Relaxed point defects in Tl3TmF6 (P21/c)

Each is one defect in a periodic cell, named by the atoms that it adds and removes. Nearby atoms may have rearranged, and its site needn't be the most stable one. Unless it was free, the lattice is the bulk crystal's, which may come from another functional.

One F vacancy (F47Tl24Tm8, charge +1), relaxed in r2SCAN:
79
Lattice="-12.4828 0 -0.0632 -6.0887 6.9488 9.2053 6.0887 6.9488 -9.2053" pbc="T T T"
Tl 3.027 6.623 -6.972
Tl -3.129 6.593 -6.691
F 0.475 7.442 -6.589
F -6.742 5.896 -6.325
F -1.195 5.3 -5.41
F -8.28 7.891 -4.909
F -5.376 8.789 -4.868
F -1.921 7.993 -4.79
Tm -0.074 6.935 -4.588
Tm -6.368 7.012 -4.629
Tl -9.454 10.359 -4.628
F -4.531 5.995 -4.361
F 1.684 5.776 -4.269
F 0.987 8.661 -3.911
F -6.984 6.481 -2.727
F -0.688 6.47 -2.584
Tl -9.596 7.2 -2.359
Tl -3.161 7.196 -2.297
Tl -6.172 3.775 -2.163
Tl 0.045 3.775 -2.164
Tl 0.009 10.731 -2.232
Tl -6.185 10.816 -2.17
F -8.708 2.908 -2.001
F -2.617 2.961 -2.002
F -8.773 9.935 -2.048
F -2.59 9.914 -2.024
F -10.4 5.101 -0.815
F -10.443 12.12 -0.768
F -4.169 5.194 -0.694
F -4.223 12.08 -0.656
F -11.168 2.323 -0.326
F -11.235 9.368 -0.259
F -5.033 2.438 -0.202
F -4.983 9.308 -0.219
Tm -9.372 10.414 -0.055
Tl -6.294 0.064 0.007
Tm -9.357 3.412 -0.029
Tm -3.151 3.449 0.005
Tl -12.446 6.958 0.049
Tl -6.272 6.95 0.026
Tm -3.134 10.356 -0.007
Tl -12.417 13.82 0.004
F -7.526 11.491 0.113
F -1.307 11.472 0.134
F -7.527 4.498 0.207
F -1.331 4.55 0.177
F -2.197 1.653 0.65
F -2.055 8.614 0.585
F -8.341 8.694 0.667
F -8.343 1.707 0.762
F -10.005 3.99 1.931
F -9.943 10.921 1.94
F -3.721 3.936 2.007
F -3.661 10.743 2.024
Tl -12.514 10.191 2.101
Tl -12.549 3.29 2.178
Tl -6.31 10.109 2.196
Tl -6.31 3.193 2.255
Tl -9.177 6.644 2.408
Tl -3.02 6.6 2.423
F -5.66 7.403 2.608
F -11.701 7.554 2.617
F -13.349 5.285 3.695
F -7.185 5.253 4.036
F -14.243 7.995 4.358
F -7.989 8.052 4.457
Tl -9.242 3.504 4.565
Tm -12.371 6.979 4.563
Tl -15.515 10.345 4.591
Tl -9.314 10.355 4.635
Tm -6.135 6.997 4.653
F -10.551 5.892 4.816
F -4.311 5.899 4.827
F -5.025 8.763 5.172
F -11.358 8.673 5.377
F -12.989 6.374 6.528
F -6.613 6.608 6.71
Tl -15.554 7.194 6.795
Tl -9.313 7.204 6.869

One F vacancy (F47Tl24Tm8, charge -1), relaxed in r2SCAN:
79
Lattice="-12.4828 0 -0.0632 -6.0887 6.9488 9.2053 6.0887 6.9488 -9.2053" pbc="T T T"
Tl 0.097 6.891 -9.086
Tl -3.134 6.678 -6.939
F -5.794 7.411 -6.689
Tl 3.176 7.028 -6.588
F 0.425 7.613 -6.489
F -1.199 5.273 -5.473
F -7.404 5.278 -5.305
F -2.036 7.993 -4.805
Tl 3.044 3.527 -4.664
Tm -6.282 6.958 -4.684
Tm -0.202 6.923 -4.573
Tl -9.393 10.217 -4.618
Tl -3.18 10.435 -4.556
F -4.497 5.907 -4.496
F 1.56 5.75 -4.356
F -5.401 8.79 -4.111
F 0.851 8.591 -3.756
Tl -9.353 7.343 -2.834
F -6.706 6.505 -2.663
F -0.879 6.342 -2.633
Tl -3.336 7.245 -2.329
Tl -6.211 10.794 -2.263
Tl 0.122 10.793 -2.279
Tl -6.225 3.768 -2.223
Tl 0.114 3.738 -2.142
F -8.742 2.994 -2.014
F -2.547 3.046 -2.028
F -2.431 9.788 -1.988
F -8.733 9.869 -1.958
F -4.111 12.012 -0.907
F -10.33 12.191 -0.765
F -10.513 5.023 -0.561
F -4.222 5.226 -0.615
F -11.067 2.166 -0.338
F -4.926 2.404 -0.256
F -4.951 9.305 -0.34
Tl -12.332 6.953 -0.212
F -11.269 9.499 -0.217
Tm -9.336 3.359 0.006
Tm -3.107 3.513 -0.026
Tl -6.366 6.997 -0.038
Tm -3.101 10.348 -0.028
Tm -9.368 10.443 -0.008
Tl -0.057 13.82 0.013
F -7.544 4.519 0.182
F -1.324 4.649 0.229
F -1.26 11.393 0.186
F -7.528 11.512 0.213
F -1.993 1.815 0.626
F -8.167 1.69 0.657
F -2.073 8.611 0.666
F -8.386 8.747 0.821
F -9.859 3.738 2.041
F -3.629 3.827 2.019
F -3.709 10.706 1.972
F -10.01 10.967 1.961
Tl -12.589 10.044 2.111
Tl -12.615 3.176 2.248
Tl -6.263 3.247 2.216
Tl -6.287 10.117 2.217
Tl -9.247 6.556 2.304
Tl -2.991 6.578 2.408
F -11.766 7.43 2.542
F -5.636 7.433 2.529
F -13.401 5.217 3.868
F -7.191 5.253 3.915
F -14.207 8.032 4.252
F -8.093 8.011 4.3
Tm -12.388 6.973 4.541
Tm -6.199 7.034 4.548
Tl -9.304 10.424 4.543
F -10.554 5.902 4.787
F -4.315 6.101 4.755
F -5.275 8.853 5.146
F -11.363 8.705 5.236
F -12.948 6.54 6.559
F -6.762 6.59 6.558
Tl -15.549 7.25 6.742
Tl -9.346 7.287 6.794

One Tl vacancy (F48Tl23Tm8, charge -1), loosely relaxed in r2SCAN:
79
Lattice="-12.4828 0 -0.0632 -6.0887 6.9488 9.2053 6.0887 6.9488 -9.2053" pbc="T T T"
Tl -3.103 6.61 -6.919
Tl 3.064 6.62 -6.839
F -5.618 7.386 -6.676
F 0.426 7.415 -6.659
F -1.155 5.213 -5.306
F -7.412 5.291 -5.345
F -7.971 8.195 -5.215
F -2 7.941 -4.87
Tl -3.202 3.499 -4.651
Tm -6.298 6.974 -4.678
Tl -9.443 3.556 -4.631
F 1.708 5.867 -4.557
Tm -0.103 6.943 -4.629
Tl -9.504 10.26 -4.552
Tl -3.161 10.394 -4.611
F -4.452 5.899 -4.52
F 0.707 8.857 -4.149
F -5.27 8.73 -4.012
F -6.608 6.478 -2.654
F -0.679 6.482 -2.635
Tl -3.318 7.219 -2.452
Tl -6.164 10.763 -2.26
Tl -6.22 3.815 -2.228
Tl 0.1 3.811 -2.162
Tl 0.036 10.748 -2.205
F -8.805 3.001 -2.014
F -2.527 2.999 -2.01
F -2.499 9.899 -1.977
F -8.707 10.111 -2.04
F -4.19 5.178 -0.723
F -4.108 12.146 -0.688
F -10.371 12.195 -0.685
F -10.545 5.114 -0.584
F -11.156 2.294 -0.286
F -11.226 9.423 -0.259
F -4.948 2.385 -0.242
F -4.976 9.356 -0.241
Tl -12.403 6.941 -0.122
Tl -6.335 6.959 -0.068
Tm -9.378 3.454 -0.005
Tm -3.123 3.473 -0.013
Tm -9.36 10.422 -0.043
Tm -3.122 10.385 0.006
Tl -12.48 13.873 -0.041
F -7.55 4.543 0.182
F -1.308 4.567 0.21
F -1.292 11.461 0.248
F -7.528 11.498 0.259
F -8.284 1.73 0.644
F -2.079 1.746 0.673
F -8.325 8.734 0.718
F -2.088 8.68 0.733
F -9.896 3.861 2.026
F -3.707 3.916 1.993
F -9.976 10.874 1.96
F -3.708 10.869 2.001
Tl -12.555 10.076 2.15
Tl -12.585 3.121 2.204
Tl -6.275 3.154 2.246
Tl -6.299 10.102 2.216
Tl -9.207 6.594 2.338
Tl -2.976 6.561 2.408
F -11.77 7.447 2.557
F -5.553 7.436 2.602
F -13.409 5.214 3.818
F -7.179 5.235 3.876
F -14.231 8.006 4.313
F -7.998 8.012 4.344
Tm -12.393 6.944 4.536
Tm -6.151 6.96 4.588
F -10.552 5.883 4.783
F -4.323 5.881 4.831
F -11.369 8.663 5.27
F -5.134 8.682 5.319
F -12.997 6.451 6.523
F -6.77 6.469 6.575
Tl -15.575 7.272 6.746
Tl -9.346 7.282 6.786
Tl -12.326 6.95 9.165

One interstitial F atom (F49Tl24Tm8, charge -1), relaxed in r2SCAN:
81
Lattice="-12.4828 0 -0.0632 -6.0887 6.9488 9.2053 6.0887 6.9488 -9.2053" pbc="T T T"
Tl -6.347 6.947 -9.176
Tl -2.997 6.991 -6.97
Tl 3.09 6.64 -6.773
F 0.264 7.409 -6.606
F -5.539 7.515 -6.551
F -7.337 5.32 -5.508
F -0.999 5.106 -5.066
F -8.091 8.034 -4.886
Tl -3.23 3.58 -4.759
Tl -9.358 3.482 -4.564
Tm -6.264 6.944 -4.634
Tm -0.076 6.96 -4.555
F -1.936 8.006 -4.618
Tl -3.264 10.378 -4.63
Tl -9.374 10.467 -4.596
F 1.834 5.989 -4.482
F -4.531 5.787 -4.188
F 0.961 8.731 -3.978
F -5.234 8.612 -3.795
F -7.009 6.447 -2.691
F -0.509 6.487 -2.517
Tl -9.485 7.263 -2.486
Tl 0.014 3.711 -2.343
Tl -3.167 7.208 -2.278
Tl -6.17 10.721 -2.261
Tl -6.175 3.79 -2.205
Tl 0.05 10.732 -2.2
F -2.682 3.191 -2.073
F -8.663 2.99 -2.047
F -8.661 9.873 -1.955
F -2.54 9.887 -1.995
F -10.292 4.967 -1.232
F -10.329 12.141 -0.869
F -4.181 12.121 -0.802
F -4.173 5.293 -0.412
F -11.292 2.373 -0.344
F -4.976 9.317 -0.254
F -11.193 9.414 -0.295
F -4.946 2.436 -0.226
F -8.677 1.254 -0.073
Tm -9.407 3.356 -0.01
Tm -3.109 3.485 -0.006
Tl -12.069 6.602 0.004
Tl -6.334 6.94 -0.041
Tm -3.155 10.423 -0.017
Tm -9.345 10.456 -0.016
F -7.558 4.441 0.222
F -1.257 4.558 0.187
F -7.477 11.484 0.204
F -1.327 11.495 0.18
F -2.053 1.694 0.456
F -8.404 8.727 0.804
F -2.151 8.73 0.782
F -10.622 4.622 1.348
F -10.016 11.04 1.91
F -3.777 11.005 1.949
F -8.902 2.704 2.048
F -3.432 3.804 2.072
Tl -12.565 10.047 2.081
Tl -12.587 3.214 2.152
Tl -6.273 3.276 2.288
Tl -2.958 6.648 2.302
Tl -6.284 10.101 2.264
Tl -9.147 6.617 2.44
F -5.662 7.351 2.542
F -11.602 7.533 2.651
F -13.38 5.293 3.778
F -7.171 5.17 4.053
F -14.119 8.145 4.122
F -7.971 8.006 4.456
Tm -6.114 6.949 4.597
Tm -12.374 7 4.571
F -4.32 5.822 4.676
F -10.545 5.939 4.846
F -5.104 8.771 5.055
F -11.375 8.671 5.433
F -13.068 6.469 6.52
F -6.574 6.609 6.65
Tl -15.583 7.273 6.843
Tl -9.278 7.385 6.78
Tl -12.26 6.926 9.126

One interstitial Tm atom (F48Tl24Tm9, charge +3), loosely relaxed in r2SCAN:
81
Lattice="-12.4828 0 -0.0632 -6.0887 6.9488 9.2053 6.0887 6.9488 -9.2053" pbc="T T T"
Tl -3.269 6.633 -6.87
Tl 3.228 6.543 -6.832
F 0.402 7.857 -6.727
F -5.818 7.501 -6.633
F -1.123 5.35 -5.621
F -7.391 5.279 -5.291
F -1.897 8.103 -4.955
F -8.182 8.107 -4.909
Tl -3.119 3.652 -4.685
F 1.727 5.908 -4.669
Tm -0.117 6.977 -4.704
Tm -6.354 7.026 -4.64
F -4.533 5.941 -4.452
Tl -9.25 10.404 -4.532
Tl -3.312 10.437 -4.498
F -5.254 8.728 -4.009
F 0.92 8.675 -3.916
Tl -6.178 3.888 -2.793
F -0.708 6.342 -2.8
F -6.933 6.681 -2.61
Tl -9.547 7.207 -2.489
Tl -3.236 7.209 -2.422
Tl -6.22 10.342 -2.266
Tl 0.24 3.855 -2.209
F -2.271 2.976 -2.119
F -8.888 9.832 -2.069
Tl 0.001 10.945 -1.99
F -2.393 9.756 -1.902
F -8.458 2.967 -1.849
F -4.248 5.069 -0.915
F -4.248 11.839 -0.863
F -4.871 2.243 -0.754
F -10.332 12.166 -0.772
F -10.042 5.283 -0.558
Tl -6.124 13.289 -0.382
F -10.991 2.336 -0.303
Tm -3.009 3.501 -0.244
F -4.91 9.103 -0.242
F -11.308 9.449 -0.216
Tm -9.398 10.386 -0.05
Tl -12.525 0.076 0.011
Tl -6.292 6.861 0.029
Tl 0.005 7.043 -0.049
Tm -3.111 10.24 0.038
Tm -9.273 3.466 0.053
F -7.503 11.403 0.094
F -1.336 11.431 0.247
F -1.4 4.682 0.311
F -7.18 4.072 0.638
F -8.334 8.671 0.601
F -8.071 1.657 0.662
F -2.143 1.808 0.657
F -2.084 8.568 0.863
Tm -6.067 2.309 0.967
F -4.361 3.474 1.531
F -9.925 10.892 1.948
F -3.725 10.864 1.987
F -9.815 3.803 2.061
Tl -12.487 3.202 2.156
Tl -12.499 10.097 2.236
Tl -6.329 10.06 2.188
Tl -3.052 6.592 2.319
Tl -9.317 6.696 2.376
F -11.962 7.368 2.485
F -5.554 7.463 2.676
F -13.461 5.101 3.799
Tl -6.061 3.764 3.862
F -7.573 5.627 4.263
F -14.41 7.858 4.259
F -8 8.315 4.296
Tm -12.51 6.881 4.492
Tl -15.481 10.414 4.472
F -10.645 5.878 4.68
Tm -6.216 7.249 4.692
F -4.718 5.704 4.811
F -11.522 8.642 5.175
F -5.042 8.881 5.328
F -13.051 6.285 6.505
Tl -9.355 7.244 6.58
F -6.708 6.854 6.719
Tl -15.612 7.278 6.794

One interstitial Tm atom (F48Tl24Tm9, charge +2, atomic moments summing to 0.5 μB), loosely relaxed in r2SCAN:
81
Lattice="-12.4828 0 -0.0632 -6.0887 6.9488 9.2053 6.0887 6.9488 -9.2053" pbc="T T T"
Tl -3.259 6.614 -6.938
Tl 3.201 6.439 -6.837
F -5.835 7.411 -6.735
F 0.382 7.716 -6.745
F -1.246 5.295 -5.654
F -7.373 5.281 -5.303
F -8.121 8.146 -4.903
F -1.829 8.07 -4.858
Tl -3.202 3.604 -4.683
Tm -0.111 6.824 -4.726
Tm -6.314 7.031 -4.699
F 1.613 5.594 -4.619
F -4.455 5.997 -4.527
Tl -9.345 10.385 -4.529
F -5.227 8.775 -4.153
F 1.162 8.323 -3.927
F -0.778 6.226 -2.828
Tl -6.163 3.875 -2.677
F -6.799 6.624 -2.667
Tl -9.464 7.104 -2.522
Tl -3.219 7.304 -2.475
Tl -6.186 10.434 -2.333
Tl 0.208 3.801 -2.206
F -2.35 2.953 -2.087
F -8.814 9.729 -2.096
F -8.505 3.051 -1.88
F -2.35 9.913 -1.837
Tl -0.009 11.195 -1.817
F -4.196 5.096 -0.937
F -4.266 11.93 -0.809
F -10.035 12.19 -0.832
F -4.939 2.297 -0.467
F -10.088 5.279 -0.518
F -4.896 9.113 -0.352
Tl -6.233 13.389 -0.366
F -10.948 2.299 -0.272
Tm -3.035 3.505 -0.19
F -11.231 9.397 -0.201
Tl -0.027 7.074 -0.088
Tm -9.323 10.326 -0.093
Tl -0.096 0.166 0.018
Tl -6.246 6.877 0.003
Tm -9.252 3.477 0.058
Tm -3.171 10.298 0.079
F -7.393 11.278 0.068
F -1.402 4.663 0.362
F -7.195 4.177 0.574
F -8.321 8.582 0.573
F -1.595 11.642 0.637
F -2.119 1.788 0.651
F -8.004 1.767 0.8
F -2.046 8.661 0.858
Tm -6.071 2.523 1.325
F -4.237 3.607 1.659
F -9.846 10.894 1.9
F -3.906 10.801 2.029
F -9.858 3.828 2.055
Tl -12.509 3.192 2.178
Tl -12.487 10.103 2.204
Tl -6.394 10.064 2.248
Tl -3.042 6.548 2.314
Tl -9.346 6.697 2.294
F -12.019 7.329 2.454
F -5.49 7.511 2.552
F -13.467 5.051 3.818
F -7.513 5.671 3.917
F -14.394 7.843 4.206
F -8.057 8.297 4.243
Tl -6.187 3.552 4.35
Tm -12.521 6.851 4.469
Tm -6.217 7.244 4.539
Tl -15.469 10.326 4.469
Tl -9.373 3.546 4.65
F -10.669 5.832 4.715
F -4.514 5.981 4.803
F -5.226 9.039 5.108
F -11.526 8.595 5.186
F -13.151 6.292 6.459
F -6.753 6.877 6.563
Tl -9.373 7.284 6.588
Tl -15.657 7.247 6.729

One interstitial Tl atom (F48Tl25Tm8, charge +3), relaxed in r2SCAN:
81
Lattice="-12.4828 0 -0.0632 -6.0887 6.9488 9.2053 6.0887 6.9488 -9.2053" pbc="T T T"
Tl -3.205 5.696 -7.108
F -5.97 7.232 -6.959
Tl -3.654 8.308 -6.872
Tl 3.113 6.698 -6.849
F 0.645 7.594 -6.653
F -1.318 5.47 -5.785
F -1.865 8.362 -5.279
F -7.512 5.21 -5.086
F -4.504 5.697 -5.016
F -4.865 8.623 -4.953
Tm -6.298 6.9 -4.847
Tm -0.189 7.054 -4.772
F -8.032 8.121 -4.84
F 1.581 5.916 -4.434
Tl -3.161 3.32 -4.269
F 0.826 8.594 -3.728
F -1.019 6.254 -2.98
F -6.284 6.828 -2.757
Tl -9.491 7.312 -2.709
Tl -3.373 7.206 -2.519
Tl -6.158 10.803 -2.457
Tl -6.212 3.871 -2.297
Tl 0.154 3.925 -2.186
F -8.834 10.148 -2.073
F -9.05 3.168 -2.023
Tl 0.106 10.685 -2.03
F -2.118 2.761 -1.915
F -2.273 9.652 -1.774
F -3.958 5.064 -1.097
F -4.159 12.003 -1.072
F -4.876 2.397 -0.426
F -10.544 5.327 -0.236
F -11.142 9.149 -0.168
F -5.008 9.421 -0.238
Tm -3.033 3.432 -0.094
Tm -9.306 10.142 -0.051
Tl -6.147 0.048 -0.007
Tm -9.307 3.674 -0.028
Tl -6.019 6.969 0.016
Tl -0.235 7.019 -0.039
Tm -3.153 10.454 0.012
F -7.495 4.684 0.143
F -10.498 11.959 0.115
F -1.19 4.497 0.199
F -1.385 11.639 0.264
F -10.859 2.2 0.375
F -8.144 8.501 0.499
F -7.809 11.618 0.518
F -8.144 1.917 0.629
F -2.052 1.742 0.785
F -2.134 8.895 1.06
F -3.569 4.046 1.869
F -3.878 11.125 1.906
Tl -6.169 3.334 2.155
F -9.586 3.55 2.238
Tl -6.257 10.062 2.246
Tl -12.583 10.173 2.168
F -9.593 10.473 2.181
Tl -12.813 3.305 2.283
Tl -9.355 6.737 2.314
Tl -2.981 6.728 2.444
F -12.094 7.432 2.522
F -5.453 7.562 2.726
F -7.233 5.344 3.581
F -13.545 5.229 4.02
F -8.054 8.073 4.254
F -14.377 8.031 4.539
Tl -3.202 10.442 4.516
Tl -3.197 3.595 4.567
Tm -12.488 7.013 4.577
Tm -6.257 6.956 4.612
F -10.639 5.948 4.748
Tl -8.946 3.928 4.981
F -4.43 5.884 4.953
F -11.444 8.768 5.212
F -5.32 8.56 5.646
F -7.185 6.075 6.337
F -12.927 6.447 6.6
Tl -15.606 7.329 6.762
Tl -9.49 7.22 6.851
Tl -6.264 7.053 8.946

One interstitial Tl atom (F48Tl25Tm8, charge +1), loosely relaxed in r2SCAN:
81
Lattice="-12.4828 0 -0.0632 -6.0887 6.9488 9.2053 6.0887 6.9488 -9.2053" pbc="T T T"
Tl 0.005 6.856 -9.055
Tl -3.309 6.679 -6.875
Tl 3.151 6.548 -6.776
F -6.366 6.845 -6.698
F 0.939 7.821 -6.351
F -1.057 5.566 -5.976
F -1.784 8.242 -5.106
Tm -0.101 6.987 -4.681
F -8.173 7.951 -4.683
F -7.636 4.972 -4.629
F -4.617 5.615 -4.55
F -5.199 8.471 -4.57
Tl -2.895 3.598 -4.459
Tm -6.436 6.71 -4.545
F 1.571 5.732 -4.275
F 0.821 8.409 -3.351
F -1.142 6.128 -3.016
Tl -3.531 7.216 -2.583
F -6.554 6.743 -2.428
Tl -6.293 10.645 -2.403
Tl -6.268 3.647 -2.322
Tl -9.446 7.192 -2.317
Tl 0.293 10.775 -2.286
F -9.288 10.159 -2.196
F -9.138 2.984 -2.11
Tl 0.13 3.81 -2.069
F -2.303 2.779 -1.847
F -1.968 9.471 -1.728
F -4.125 11.733 -1.461
F -4.181 5.068 -1.088
Tl -0.515 7.586 -0.657
F -4.725 9.057 -0.571
F -10.345 5.182 -0.521
F -4.926 2.326 -0.314
F -10.495 12.23 -0.322
F -11.287 9.443 -0.084
Tm -9.364 10.425 -0.071
Tm -3.122 10.403 -0.146
F -7.48 11.438 -0.15
Tm -9.3 3.373 -0.017
Tm -3.165 3.504 -0.03
F -7.467 4.451 0.005
F -11.226 2.457 0.143
Tl -6.076 6.832 0.107
F -8.282 8.601 0.148
F -1.405 4.696 0.178
F -1.489 11.737 0.186
F -8.264 1.538 0.347
F -2.239 1.864 1.014
F -2.03 8.982 1.047
F -4.153 11.187 1.536
Tl -11.892 5.411 1.58
F -3.92 4.302 1.808
F -9.528 10.695 2.034
Tl -6.315 3.236 2.121
F -9.527 3.816 2.08
Tl -6.43 10.177 2.093
Tl -12.434 10.368 2.19
Tl -12.657 2.456 2.418
Tl -8.979 6.893 2.374
Tl -2.837 6.796 2.527
F -12.186 7.787 2.636
F -5.154 7.816 2.93
F -7.112 5.458 3.566
F -13.345 5.343 4.082
F -7.803 8.162 4.272
Tl -3.122 3.446 4.445
F -10.48 6.065 4.426
Tl -9.152 3.579 4.61
Tl -3.309 10.291 4.578
Tm -6.061 6.977 4.672
Tm -12.32 7.132 4.683
F -14.209 8.115 4.743
F -4.332 5.753 4.927
F -11.125 8.827 5.222
F -5.134 8.434 5.911
F -7.008 6.221 6.43
F -12.56 6.596 6.73
Tl -9.407 7.222 6.815
Tl -15.422 7.191 6.949
Tl -6.191 6.941 8.948

One interstitial Tl atom (F48Tl25Tm8, charge +2, atomic moments summing to 0.9 μB), relaxed in r2SCAN:
81
Lattice="-12.4828 0 -0.0632 -6.0887 6.9488 9.2053 6.0887 6.9488 -9.2053" pbc="T T T"
Tl -0.092 6.968 -9.122
Tl -3.134 5.742 -7.129
F -6.105 7.231 -6.864
Tl 3.153 6.696 -6.813
Tl -3.725 8.513 -6.641
F 0.714 7.719 -6.54
F -1.154 5.455 -5.789
F -1.829 8.303 -5.06
F -7.499 5.134 -4.998
F -4.479 5.837 -4.904
Tm -6.353 6.891 -4.753
F -8.136 8.049 -4.768
Tm -0.11 7.024 -4.701
F -5.087 8.686 -4.625
F 1.623 5.828 -4.39
Tl -3.091 3.396 -4.317
F 0.895 8.533 -3.602
F -1.01 6.231 -2.935
F -6.457 6.713 -2.644
Tl -3.358 7.27 -2.599
Tl -9.412 7.149 -2.531
Tl -6.281 3.814 -2.379
Tl -6.208 10.774 -2.379
F -8.988 10.065 -2.2
F -9.118 3.217 -2.113
Tl 0.172 3.862 -2.129
Tl 0.204 10.731 -2.026
F -2.151 2.72 -1.931
F -2.175 9.637 -1.716
F -4.005 4.994 -1.256
F -4.125 11.961 -1.141
F -4.878 2.325 -0.433
F -10.507 5.435 -0.34
F -4.907 9.344 -0.278
Tm -3.089 3.441 -0.137
Tm -9.347 3.699 -0.079
Tl -0.315 7.074 -0.135
F -11.138 9.11 -0.138
Tm -9.283 10.12 -0.129
F -10.478 11.911 -0.078
F -7.485 4.695 -0.027
Tl -5.927 6.874 0.028
Tm -3.113 10.469 0.019
F -11.069 2.455 0.208
F -1.27 4.543 0.2
F -8.1 8.416 0.237
F -7.642 11.467 0.186
F -1.38 11.688 0.315
F -8.238 1.928 0.539
F -2.062 1.82 0.836
F -2.104 8.973 1.176
F -3.759 4.149 1.748
F -3.978 11.205 1.828
Tl -6.279 3.319 2.089
F -9.555 3.878 2.126
Tl -6.296 10.02 2.122
F -9.464 10.357 2.063
Tl -12.789 3.328 2.204
Tl -12.47 10.165 2.168
Tl -9.379 6.815 2.295
Tl -2.944 6.683 2.499
F -12.192 7.371 2.489
F -5.356 7.611 2.85
F -7.233 5.392 3.575
F -13.556 5.206 4.113
F -7.981 8.133 4.309
Tl -3.256 3.424 4.507
Tl -3.251 10.378 4.459
Tm -12.469 6.99 4.572
F -14.364 7.994 4.624
F -10.598 5.952 4.667
Tm -6.239 6.95 4.674
Tl -8.883 4.006 5.036
F -11.372 8.773 5.015
F -4.476 5.79 5.053
F -5.267 8.477 5.794
F -7.253 6.06 6.35
F -12.759 6.557 6.655
Tl -15.558 7.269 6.831
Tl -9.55 7.256 6.83
Tl -6.222 7.091 9.011

F in place of one Tl atom (F49Tl23Tm8, charge +2), loosely relaxed in r2SCAN:
80
Lattice="-12.4828 0 -0.0632 -6.0887 6.9488 9.2053 6.0887 6.9488 -9.2053" pbc="T T T"
Tl -3.101 6.716 -6.807
Tl 3.073 6.602 -6.69
F 0.425 7.307 -6.608
F -5.851 7.774 -6.584
F -7.275 5.278 -5.29
F -1.166 5.208 -5.192
F -1.897 8.115 -4.857
F -8.199 7.992 -4.78
Tm -6.311 7.046 -4.566
Tm -0.099 6.994 -4.568
Tl -9.462 10.431 -4.576
F -4.456 5.968 -4.461
F 1.627 5.743 -4.312
Tl -3.008 10.501 -4.309
F 1.104 8.598 -3.964
F -5.253 8.714 -3.796
Tl 0.001 3.862 -2.611
F -6.831 6.444 -2.613
F -0.722 6.543 -2.564
Tl -9.505 7.186 -2.468
Tl -3.283 7.246 -2.363
Tl -6.256 10.755 -2.379
Tl -6.059 3.793 -2.281
F -8.608 3.225 -2.116
F -2.447 2.969 -2.032
F -8.726 9.723 -1.942
F -1.76 10.704 -1.68
F -10.394 12.041 -1.281
F -10.999 2.343 -0.91
Tl -0.073 11.928 -0.94
F -4.167 12.086 -0.816
F -3.807 5.231 -0.655
F -4.759 9.25 -0.631
F -10.26 5.336 -0.433
F -4.742 2.286 -0.283
F -11.645 9.991 -0.309
Tm -9.252 3.522 -0.144
Tl -12.455 7.109 -0.073
Tm -9.448 10.403 -0.077
Tm -3.003 3.413 -0.013
Tl -6.316 7.009 -0.032
Tm -3.17 10.427 0.045
F -12.136 13.837 -0.035
Tl -6.257 13.842 -0.037
F -7.661 11.435 0.247
F -0.843 3.857 0.26
F -7.47 4.55 0.325
F -8.273 1.802 0.621
F -2.017 8.756 0.589
F -8.887 8.575 0.739
F -1.464 11.724 0.74
F -1.956 1.571 0.778
Tl -12.3 1.962 0.815
F -10.632 3.171 1.566
F -10.13 11.117 1.813
F -3.948 10.805 1.949
F -3.575 3.879 1.962
Tl -6.183 3.082 2.238
Tl -9.33 6.488 2.302
Tl -2.978 6.565 2.408
Tl -6.432 10.168 2.372
F -11.743 7.427 2.549
F -5.712 7.408 2.516
Tl -12.516 10.118 2.513
F -7.21 5.113 3.837
F -13.618 5.323 3.888
F -14.18 8.128 4.221
F -8.101 7.902 4.35
Tm -12.43 6.928 4.527
Tm -6.222 6.886 4.484
Tl -9.344 10.391 4.532
Tl -3.046 10.423 4.568
F -4.298 6.003 4.679
F -10.622 5.82 4.823
F -5.317 8.706 5.141
F -11.368 8.691 5.213
F -6.648 6.214 6.549
F -12.992 6.603 6.554
Tl -15.601 7.368 6.617
Tl -9.455 7.271 6.756

F in place of one Tl atom (F49Tl23Tm8, charge -2), relaxed in r2SCAN:
80
Lattice="-12.4828 0 -0.0632 -6.0887 6.9488 9.2053 6.0887 6.9488 -9.2053" pbc="T T T"
Tl -0.022 6.9 -9.164
Tl -3.17 6.712 -7.028
Tl 3.047 6.666 -6.686
F -5.832 7.215 -6.74
F 0.516 7.401 -6.633
F -1.122 5.426 -5.82
F -7.452 5.249 -5.059
F -7.983 8.213 -5.064
F -2.065 8.013 -4.883
Tm -6.301 6.996 -4.656
F 0.597 9.094 -4.67
Tl 2.938 3.541 -4.64
Tm -0.178 7.002 -4.575
Tl 3.048 10.401 -4.614
Tl -2.865 3.799 -4.527
F -4.468 5.876 -4.531
Tl -3.056 10.409 -4.474
F 1.571 5.805 -4.435
F -5.184 8.783 -4.27
F -1.389 5.674 -3.232
F -6.451 6.677 -2.574
F 0.082 7.734 -2.526
Tl -3.305 7.161 -2.434
Tl 0.206 10.286 -2.374
Tl -6.201 3.845 -2.299
Tl -6.212 10.7 -2.237
F -9.013 3.154 -2.098
Tl 0.212 3.854 -2.135
F -8.939 10.265 -2.058
F -2.157 2.778 -1.887
F -2.273 9.79 -1.801
F -4.076 5.025 -0.957
F -4.094 12.026 -0.941
F -4.782 2.256 -0.483
F -10.246 12.348 -0.345
F -10.471 5.207 -0.201
F -4.875 9.3 -0.236
F -11.131 2.329 -0.128
Tl -12.433 6.98 -0.122
Tm -9.309 3.446 -0.001
Tm -3.038 3.405 -0.04
F -7.487 4.541 0.021
Tl -6.276 6.969 0.015
F -11.225 9.462 -0.043
Tm -9.333 10.451 0.011
Tm -3.085 10.435 0.061
F -7.396 11.388 0.147
F -8.219 1.624 0.269
F -1.262 4.537 0.258
F -1.385 11.625 0.535
F -8.294 8.674 0.567
F -2.048 1.767 0.901
F -2.051 8.858 1.056
F -3.786 3.969 1.879
F -3.948 11.06 1.916
F -9.572 3.619 2.111
F -9.71 10.854 2.078
Tl -12.453 3.038 2.213
Tl -6.27 3.099 2.256
Tl -9.256 6.559 2.344
Tl -6.348 10.148 2.25
Tl -12.437 10.16 2.292
Tl -2.918 6.627 2.387
F -11.819 7.491 2.603
F -5.407 7.475 2.647
F -7.078 5.228 3.711
F -13.438 5.208 3.849
F -7.99 7.934 4.291
F -14.254 8.004 4.383
Tm -12.419 6.936 4.575
Tm -6.122 6.925 4.585
F -10.583 5.854 4.696
F -4.245 5.933 4.845
F -11.407 8.628 5.361
F -5.229 8.68 5.406
F -6.8 6.306 6.496
F -13.001 6.366 6.558
Tl -9.325 7.3 6.693
Tl -15.546 7.3 6.846
Tl -6.155 6.874 9.096
